Relaxed structures: PdN2

In PdN2, one Pd atom in 16 was replaced by Cr, Zr or Ir. All runs used one cell of 48 atoms, in which the atoms and the lattice relaxed.

Cr substituting for Pd in PdN2 (Pa-3), 1 in 16, spin-polarized, relaxed in r2SCAN:
{"group": "R-3", "cell": {"a": 14.08, "c": 8.609}, "sites": [["Cr", "3a", 0, 0, 0], ["N", "6c", 0, 0, 0.4284], ["N", "18f", 0.0001, 0.5, 0.4285], ["N", "18f", 0.0236, 0.2263, 0.4765], ["N", "18f", 0.0236, 0.726, 0.4761], ["N", "18f", 0.0351, 0.1394, 0.1389], ["N", "18f", 0.0596, 0.8694, 0.1902], ["Pd", "9e", 0, 0.5, 0], ["Pd", "18f", 0, 0.2492, 0.0001], ["Pd", "18f", 0.0832, 0.9168, 0.668]]}

Cr substituting for Pd in PdN2 (Pa-3), 1 in 16, spin-polarized, relaxed in PBEsol:
{"group": "R-3", "cell": {"a": 13.69, "c": 8.386}, "sites": [["Cr", "3a", 0, 0, 0], ["N", "6c", 0, 0, 0.4228], ["N", "18f", 0, 0.5, 0.5772], ["N", "18f", 0.0256, 0.2244, 0.4744], ["N", "18f", 0.0257, 0.7243, 0.4745], ["N", "18f", 0.0313, 0.138, 0.1378], ["N", "18f", 0.0581, 0.8657, 0.1922], ["Pd", "9e", 0, 0.5, 0], ["Pd", "18f", 0, 0.7505, 0.9999], ["Pd", "18f", 0.0832, 0.9167, 0.6675]]}

Cr substituting for Pd in PdN2 (Pa-3), 1 in 16, spin-polarized, relaxed in r2SCAN+rVV10:
{"group": "R-3", "cell": {"a": 13.934, "c": 8.52}, "sites": [["Cr", "3a", 0, 0, 0], ["N", "6c", 0, 0, 0.4269], ["N", "18f", 0, 0.5, 0.4269], ["N", "18f", 0.024, 0.7252, 0.4757], ["N", "18f", 0.0241, 0.2257, 0.4761], ["N", "18f", 0.0339, 0.1388, 0.1385], ["N", "18f", 0.0594, 0.8682, 0.1911], ["Pd", "9e", 0, 0.5, 0], ["Pd", "18f", 0.0001, 0.2492, 0.0001], ["Pd", "18f", 0.0832, 0.9167, 0.668]]}

Zr substituting for Pd in PdN2 (Pa-3), 1 in 16, relaxed in r2SCAN:
48
Lattice="5.0362 5.0062 4.9679 -4.9991 5.0112 -5.01 -5.0187 -5.0483 4.9925" pbc="T T T"
N -4.658 4.651 -2.918
Pd -2.491 5.014 -2.513
N -2.173 2.876 -2.141
N -4.637 2.855 -0.371
N -2.86 5.337 -0.374
N -2.863 0.345 -0.34
N -7.756 0.433 -0.339
Pd -4.968 -0.007 0.014
Pd -2.493 2.488 -0.003
Pd -0.009 4.967 -0.001
N -2.108 -0.364 0.354
N -7.051 -0.346 0.384
N -0.358 2.094 0.353
N -5.345 2.162 0.353
N -2.173 4.629 0.354
N -0.378 7.017 0.375
N -4.639 -0.382 2.149
N -2.855 2.134 2.139
N 2.158 2.147 2.147
N -4.671 4.648 2.129
N 0.368 4.63 2.135
N 2.155 7.18 2.114
Pd -5.034 -2.502 2.474
Pd -2.497 -0.013 2.482
Pd -5.018 2.488 2.505
Pd -0.002 2.485 2.471
Pd -2.5 5.008 2.497
Pd 2.492 5.032 2.46
Pd 0.014 7.493 2.466
N -0.356 0.342 2.847
N -2.146 2.84 2.845
N -0.344 5.338 2.846
N -2.159 -2.157 2.856
N -5.353 0.333 2.852
N 2.849 2.859 2.867
N -4.673 -2.194 4.634
N -2.873 0.338 4.621
N -4.681 2.727 4.649
N 0.375 2.845 4.607
Zr -4.785 4.847 4.681
Pd -2.486 -2.498 5
Pd -0.001 -0.011 4.955
Pd -2.499 2.505 4.974
Pd 2.51 2.479 4.997
N -2.163 -0.367 5.33
N -0.348 2.151 5.317
N 2.161 2.14 7.125
N -0.469 0.454 7.755

Zr substituting for Pd in PdN2 (Pa-3), 1 in 16, relaxed in PBEsol:
48
Lattice="4.9281 4.9004 4.8703 -4.8962 4.9018 -4.9036 -4.905 -4.9338 4.8804" pbc="T T T"
N -4.535 4.524 -2.851
Pd -4.913 2.434 -2.44
Pd -2.44 4.907 -2.448
N -2.1 2.829 -2.078
N -7.584 0.447 -0.358
N -2.824 0.361 -0.354
N -4.52 2.82 -0.384
N -2.822 5.253 -0.384
Pd -4.863 -0.008 0.009
Pd -2.447 2.443 0
Pd -0.011 4.86 0.004
N -6.883 -0.364 0.391
N -2.065 -0.379 0.38
N -5.254 2.091 0.363
N -0.385 2.054 0.378
N -2.099 4.512 0.364
N -0.389 6.853 0.396
N -4.552 4.536 2.033
N -4.517 -0.383 2.077
N -2.815 2.073 2.07
N 2.093 2.084 2.082
N 0.373 4.51 2.069
N 2.09 7 2.057
Pd -4.924 -2.442 2.418
Pd -2.447 -0.008 2.436
Pd -4.909 2.431 2.442
Pd 0 2.439 2.43
Pd -2.439 4.904 2.438
Pd 2.433 4.919 2.413
N -2.089 -2.085 2.815
N -5.262 0.35 2.81
N -0.368 0.357 2.812
N -2.079 2.805 2.802
N 2.813 2.823 2.825
N -0.356 5.249 2.81
N -4.547 -2.119 4.514
N -2.833 0.354 4.504
N -4.548 2.668 4.526
N 0.388 2.816 4.493
Zr -4.684 4.757 4.589
Pd -2.425 -2.438 4.895
Pd 0 -0.006 4.854
Pd -2.44 2.44 4.87
Pd 2.454 2.432 4.894
N -2.089 -0.374 5.24
N -0.356 2.086 5.229
N 2.097 2.08 6.96
N -0.472 0.457 7.576

Zr substituting for Pd in PdN2 (Pa-3), 1 in 16, relaxed in r2SCAN+rVV10:
48
Lattice="4.9909 4.9672 4.9303 -4.9577 4.9718 -4.9681 -4.9758 -5.0051 4.9529" pbc="T T T"
N -4.613 4.608 -2.888
Pd -4.979 2.468 -2.477
Pd -2.471 4.975 -2.488
N -2.146 2.857 -2.119
N -4.593 2.841 -0.373
N -2.843 5.305 -0.375
N -7.692 0.436 -0.345
N -2.848 0.35 -0.343
Pd -4.928 -0.006 0.014
Pd -2.475 2.472 -0.001
Pd -0.011 4.927 0.001
N -6.989 -0.351 0.387
N -2.093 -0.366 0.364
N -5.308 2.138 0.356
N -0.366 2.08 0.36
N -2.147 4.589 0.357
N -0.382 6.957 0.382
N -4.594 -0.379 2.125
N -2.839 2.115 2.116
N 2.133 2.126 2.123
N -4.624 4.609 2.096
N 0.367 4.588 2.113
N 2.13 7.116 2.095
Pd 2.467 4.991 2.443
Pd -4.992 -2.478 2.455
Pd -2.479 -0.01 2.467
Pd -4.976 2.467 2.481
Pd -0.004 2.469 2.457
Pd -2.477 4.97 2.474
N -2.135 -2.132 2.839
N -5.318 0.34 2.836
N -0.361 0.348 2.838
N -2.124 2.826 2.828
N 2.832 2.845 2.847
N -0.349 5.306 2.83
N -4.626 -2.166 4.593
N -2.857 0.343 4.582
N -4.63 2.705 4.606
N 0.376 2.833 4.568
Zr -4.757 4.815 4.662
Pd -0.003 -0.009 4.92
Pd -2.477 2.481 4.937
Pd -2.465 -2.475 4.961
Pd 2.486 2.462 4.958
N -2.138 -0.366 5.297
N -0.352 2.13 5.283
N 2.134 2.12 7.065
N -0.467 0.454 7.692

Ir substituting for Pd in PdN2 (Pa-3), 1 in 16, relaxed in r2SCAN:
{"group": "R-3", "cell": {"a": 14.027, "c": 8.58}, "sites": [["Ir", "3a", 0, 0, 0], ["N", "6c", 0, 0, 0.428], ["N", "18f", 0.0001, 0.5001, 0.572], ["N", "18f", 0.0236, 0.2259, 0.4767], ["N", "18f", 0.0237, 0.7255, 0.4761], ["N", "18f", 0.0352, 0.1376, 0.1373], ["N", "18f", 0.0594, 0.8682, 0.1911], ["Pd", "9e", 0, 0.5, 0], ["Pd", "18f", 0.0003, 0.2494, 0], ["Pd", "18f", 0.0833, 0.9165, 0.668]]}

Ir substituting for Pd in PdN2 (Pa-3), 1 in 16, relaxed in PBEsol:
{"group": "R-3", "cell": {"a": 13.684, "c": 8.384}, "sites": [["Ir", "3a", 0, 0, 0], ["N", "6c", 0, 0, 0.4227], ["N", "18f", 0.0001, 0.5001, 0.5772], ["N", "18f", 0.0255, 0.2243, 0.4743], ["N", "18f", 0.0258, 0.7242, 0.4745], ["N", "18f", 0.0315, 0.1374, 0.1375], ["N", "18f", 0.058, 0.8648, 0.1931], ["Pd", "9e", 0, 0.5, 0], ["Pd", "18f", 0.0001, 0.2497, 0.0001], ["Pd", "18f", 0.0833, 0.9165, 0.6672]]}

Ir substituting for Pd in PdN2 (Pa-3), 1 in 16, relaxed in r2SCAN+rVV10:
{"group": "R-3", "cell": {"a": 13.906, "c": 8.51}, "sites": [["Ir", "3a", 0, 0, 0], ["N", "6c", 0, 0, 0.4267], ["N", "18f", 0.0001, 0.5001, 0.5733], ["N", "18f", 0.0241, 0.2255, 0.4761], ["N", "18f", 0.0242, 0.7251, 0.4757], ["N", "18f", 0.0341, 0.1377, 0.1376], ["N", "18f", 0.0592, 0.8672, 0.1918], ["Pd", "9e", 0, 0.5, 0], ["Pd", "18f", 0.0002, 0.2495, 0.0001], ["Pd", "18f", 0.0833, 0.9165, 0.6678]]}
